Relaxed structures from a DFT study of C on O's site next to N on O's site in Al2O3 (R-3c)

They can include metastable forms, forms that only their symmetry keeps from distorting, and reference structures, such as a clean host or a free molecule. Many lattices were held, and may come from another functional. Learned potentials proposed many of the starting structures, and made any amorphous part.

A supercell with the defect (32 Al, 1 C, 1 N and 46 O atoms, charge +3), relaxed in r2SCAN:
80
Lattice="4.7596 8.2438 0 9.5191 0 0 4.7596 -2.7479 -8.6642" pbc="T T T"
Al 14.172 0.136 -8.521
Al 9.537 0.008 -8.433
Al 11.886 4.1 -8.435
Al 16.662 4.115 -8.444
O 10.426 -1.387 -7.602
O 7.804 -0.191 -7.61
O 12.6 -0.081 -7.597
O 10.223 1.472 -7.564
O 14.983 1.525 -7.637
O 8.059 2.742 -7.581
O 12.809 2.757 -7.576
O 10.245 3.977 -7.6
O 15.015 4.008 -7.591
O 12.572 5.616 -7.599
O 17.401 5.614 -7.575
Al 7.116 1.365 -6.821
Al 11.881 1.403 -6.724
Al 9.437 5.268 -6.715
Al 14.324 5.451 -6.743
C 5.2 -0.874 -6.418
Al 11.815 -1.345 -6.326
Al 14.262 2.741 -6.26
Al 7.311 -1.524 -6.247
Al 9.485 2.656 -6.246
N 6 -0.115 -5.757
O 4.093 -1.336 -5.561
O 8.839 -1.503 -5.399
O 11.161 0.106 -5.41
O 8.5 1.287 -5.427
O 13.322 1.403 -5.385
O 6.401 2.559 -5.41
O 11.127 2.621 -5.399
O 8.785 4.213 -5.389
O 13.559 4.241 -5.427
O 10.965 5.446 -5.428
O 15.761 5.502 -5.435
Al 7.12 4.133 -4.582
Al 11.926 4.08 -4.563
Al 9.519 -0.013 -4.548
Al 4.673 0.128 -4.382
Al 11.85 1.391 -4.086
Al 14.285 5.496 -4.07
Al 7.192 1.471 -4.012
Al 9.578 5.437 -3.99
O 8.016 0.003 -3.284
O 5.7 4.128 -3.263
O 7.885 5.435 -3.301
O 12.624 5.381 -3.262
O 10.226 6.994 -3.258
O 3.272 0.032 -3.213
O 5.53 1.272 -3.243
O 10.213 1.26 -3.243
O 7.894 2.912 -3.239
O 12.625 2.851 -3.23
O 10.473 4.091 -3.219
O 14.997 6.996 -3.232
Al 9.529 2.744 -2.413
Al 4.774 2.768 -2.413
Al 7.13 6.873 -2.411
Al 11.908 6.863 -2.413
Al 4.793 -0.024 -1.865
Al 9.516 0 -1.907
Al 7.133 4.148 -1.93
Al 11.907 4.129 -1.913
O 6.43 -0.116 -1.081
O 4.102 1.489 -1.111
O 6.232 2.766 -1.091
O 4.028 3.996 -1.074
O 8.79 4.059 -1.124
O 6.408 5.625 -1.098
O 11.169 5.618 -1.1
O 8.58 6.893 -1.075
O 13.355 6.873 -1.086
O 1.624 -0.069 -1.028
O 8.804 1.502 -1.045
O 10.957 2.721 -1.023
Al 2.503 1.381 -0.379
Al 7.131 1.376 -0.271
Al 4.754 5.49 -0.259
Al 9.521 5.542 -0.249

A supercell with the defect (32 Al, 1 C, 1 N and 46 O atoms, charge +3), relaxed in HSE06:
80
Lattice="4.7596 8.2438 0 9.5191 0 0 4.7596 -2.7479 -8.6642" pbc="T T T"
Al 14.17 0.137 -8.522
Al 9.535 0.008 -8.431
Al 11.887 4.099 -8.435
Al 16.663 4.115 -8.442
O 10.425 -1.389 -7.603
O 7.802 -0.192 -7.611
O 12.597 -0.081 -7.601
O 10.222 1.471 -7.564
O 14.981 1.523 -7.636
O 8.058 2.74 -7.579
O 12.809 2.757 -7.576
O 10.246 3.973 -7.602
O 15.015 4.007 -7.59
O 12.569 5.617 -7.598
O 17.403 5.614 -7.573
Al 7.113 1.361 -6.821
Al 11.881 1.403 -6.726
Al 9.439 5.26 -6.721
Al 14.323 5.45 -6.743
C 5.189 -0.879 -6.399
Al 11.813 -1.343 -6.331
Al 14.262 2.741 -6.258
Al 7.308 -1.523 -6.245
Al 9.483 2.652 -6.246
N 5.997 -0.116 -5.754
O 4.106 -1.318 -5.574
O 8.838 -1.504 -5.399
O 11.162 0.105 -5.411
O 8.499 1.285 -5.426
O 13.321 1.407 -5.383
O 6.402 2.559 -5.409
O 11.126 2.62 -5.4
O 8.786 4.215 -5.39
O 13.559 4.242 -5.428
O 10.961 5.444 -5.428
O 15.763 5.504 -5.436
Al 7.12 4.134 -4.585
Al 11.927 4.08 -4.565
Al 9.52 -0.014 -4.548
Al 4.678 0.14 -4.376
Al 11.85 1.392 -4.086
Al 14.285 5.497 -4.069
Al 7.193 1.472 -4.011
Al 9.583 5.435 -3.983
O 8.017 0.003 -3.284
O 5.701 4.13 -3.264
O 7.888 5.437 -3.303
O 12.624 5.381 -3.262
O 10.226 6.994 -3.255
O 3.274 0.034 -3.213
O 5.534 1.276 -3.237
O 10.213 1.259 -3.243
O 7.895 2.913 -3.24
O 12.626 2.852 -3.23
O 10.474 4.088 -3.218
O 14.998 6.996 -3.233
Al 9.529 2.743 -2.414
Al 4.774 2.77 -2.413
Al 7.131 6.874 -2.414
Al 11.909 6.863 -2.413
Al 4.793 -0.025 -1.86
Al 9.516 -0.001 -1.906
Al 7.133 4.148 -1.93
Al 11.906 4.129 -1.912
O 6.431 -0.117 -1.079
O 4.101 1.488 -1.109
O 6.23 2.767 -1.092
O 4.028 3.995 -1.074
O 8.79 4.06 -1.125
O 6.409 5.625 -1.1
O 11.17 5.618 -1.099
O 8.58 6.893 -1.074
O 13.356 6.873 -1.085
O 1.624 -0.069 -1.028
O 8.804 1.502 -1.045
O 10.955 2.72 -1.023
Al 2.502 1.381 -0.38
Al 7.13 1.378 -0.275
Al 4.755 5.489 -0.261
Al 9.522 5.541 -0.249

A supercell with the defect (32 Al, 1 C, 1 N and 46 O atoms, charge +3), relaxed in PBEsol:
80
Lattice="4.7596 8.2438 0 9.5191 0 0 4.7596 -2.7479 -8.6642" pbc="T T T"
Al 14.182 0.121 -8.509
Al 9.534 0.007 -8.429
Al 11.889 4.095 -8.434
Al 16.663 4.115 -8.441
O 10.425 -1.389 -7.605
O 7.801 -0.192 -7.609
O 12.599 -0.084 -7.596
O 10.223 1.472 -7.563
O 14.984 1.525 -7.636
O 8.061 2.744 -7.579
O 12.812 2.754 -7.577
O 10.249 3.969 -7.6
O 15.015 4.005 -7.591
O 12.57 5.617 -7.601
O 17.402 5.619 -7.575
Al 7.116 1.364 -6.82
Al 11.882 1.402 -6.725
Al 9.448 5.275 -6.729
Al 14.318 5.452 -6.747
C 5.185 -0.864 -6.415
Al 11.813 -1.347 -6.326
Al 14.263 2.741 -6.259
Al 7.305 -1.513 -6.245
Al 9.484 2.66 -6.243
N 6 -0.101 -5.755
O 4.098 -1.322 -5.567
O 8.842 -1.503 -5.402
O 11.165 0.107 -5.409
O 8.5 1.286 -5.428
O 13.322 1.406 -5.382
O 6.403 2.559 -5.41
O 11.128 2.621 -5.399
O 8.79 4.222 -5.39
O 13.559 4.243 -5.429
O 10.962 5.454 -5.432
O 15.76 5.502 -5.435
Al 9.521 -0.012 -4.551
Al 7.121 4.131 -4.586
Al 11.926 4.083 -4.566
Al 4.677 0.136 -4.376
Al 11.85 1.393 -4.081
Al 14.286 5.496 -4.07
Al 7.19 1.466 -4.013
Al 9.577 5.438 -3.992
O 8.018 -0.001 -3.286
O 5.701 4.128 -3.264
O 7.883 5.436 -3.304
O 12.623 5.379 -3.265
O 10.225 6.996 -3.259
O 3.272 0.036 -3.206
O 5.535 1.274 -3.231
O 10.211 1.258 -3.243
O 7.895 2.914 -3.242
O 12.626 2.852 -3.228
O 10.476 4.09 -3.222
O 14.997 6.996 -3.233
Al 9.528 2.744 -2.413
Al 4.775 2.77 -2.412
Al 7.129 6.873 -2.412
Al 11.906 6.86 -2.415
Al 4.792 -0.024 -1.859
Al 9.513 -0.003 -1.907
Al 7.135 4.147 -1.929
Al 11.906 4.126 -1.91
O 6.433 -0.12 -1.081
O 4.103 1.49 -1.107
O 6.231 2.768 -1.09
O 4.028 3.994 -1.073
O 8.793 4.053 -1.125
O 6.409 5.623 -1.099
O 11.17 5.617 -1.101
O 8.578 6.889 -1.075
O 13.354 6.87 -1.086
O 1.621 -0.076 -1.026
O 8.805 1.498 -1.045
O 10.957 2.719 -1.024
Al 2.498 1.377 -0.378
Al 7.13 1.377 -0.275
Al 4.755 5.487 -0.261
Al 9.521 5.535 -0.252

A supercell with the defect (32 Al, 1 C, 1 N and 46 O atoms, charge +3), relaxed in RPBE:
80
Lattice="4.7596 8.2438 0 9.5191 0 0 4.7596 -2.7479 -8.6642" pbc="T T T"
Al 14.184 0.12 -8.509
Al 9.533 0.008 -8.429
Al 11.888 4.097 -8.433
Al 16.664 4.117 -8.442
O 10.422 -1.388 -7.604
O 7.802 -0.188 -7.608
O 12.601 -0.08 -7.596
O 10.225 1.47 -7.563
O 14.987 1.522 -7.636
O 8.057 2.745 -7.579
O 12.808 2.755 -7.577
O 10.251 3.977 -7.6
O 15.017 4.009 -7.591
O 12.571 5.615 -7.6
O 17.406 5.616 -7.578
Al 7.118 1.366 -6.821
Al 11.881 1.403 -6.724
Al 9.449 5.279 -6.726
Al 14.318 5.452 -6.747
C 5.195 -0.864 -6.426
Al 11.815 -1.347 -6.324
Al 14.264 2.742 -6.259
Al 7.306 -1.514 -6.245
Al 9.484 2.662 -6.243
N 6.003 -0.104 -5.755
O 4.091 -1.332 -5.559
O 8.841 -1.498 -5.401
O 11.163 0.104 -5.408
O 8.503 1.286 -5.43
O 13.326 1.406 -5.383
O 6.401 2.562 -5.41
O 11.125 2.626 -5.399
O 8.788 4.217 -5.391
O 13.557 4.24 -5.429
O 10.967 5.454 -5.432
O 15.764 5.501 -5.435
Al 9.521 -0.011 -4.55
Al 7.121 4.13 -4.586
Al 11.927 4.082 -4.565
Al 4.676 0.131 -4.379
Al 11.85 1.393 -4.081
Al 14.287 5.496 -4.07
Al 7.189 1.465 -4.016
Al 9.575 5.439 -3.995
O 8.012 -0.001 -3.289
O 5.696 4.127 -3.264
O 7.884 5.439 -3.304
O 12.625 5.382 -3.265
O 10.229 6.993 -3.262
O 3.268 0.034 -3.207
O 5.534 1.275 -3.237
O 10.212 1.261 -3.242
O 12.627 2.848 -3.227
O 7.896 2.909 -3.242
O 10.471 4.091 -3.222
O 14.998 6.993 -3.232
Al 9.527 2.745 -2.412
Al 4.775 2.769 -2.413
Al 7.129 6.872 -2.412
Al 11.906 6.86 -2.416
Al 4.792 -0.025 -1.861
Al 9.513 -0.003 -1.906
Al 7.135 4.147 -1.93
Al 11.906 4.126 -1.91
O 6.431 -0.116 -1.082
O 4.101 1.486 -1.107
O 6.235 2.767 -1.09
O 4.025 3.997 -1.072
O 8.791 4.056 -1.123
O 6.407 5.62 -1.099
O 11.167 5.614 -1.101
O 8.581 6.89 -1.075
O 13.358 6.87 -1.087
O 1.616 -0.07 -1.021
O 8.806 1.494 -1.041
O 10.96 2.719 -1.021
Al 2.498 1.377 -0.375
Al 7.13 1.377 -0.274
Al 4.755 5.488 -0.261
Al 9.521 5.536 -0.252
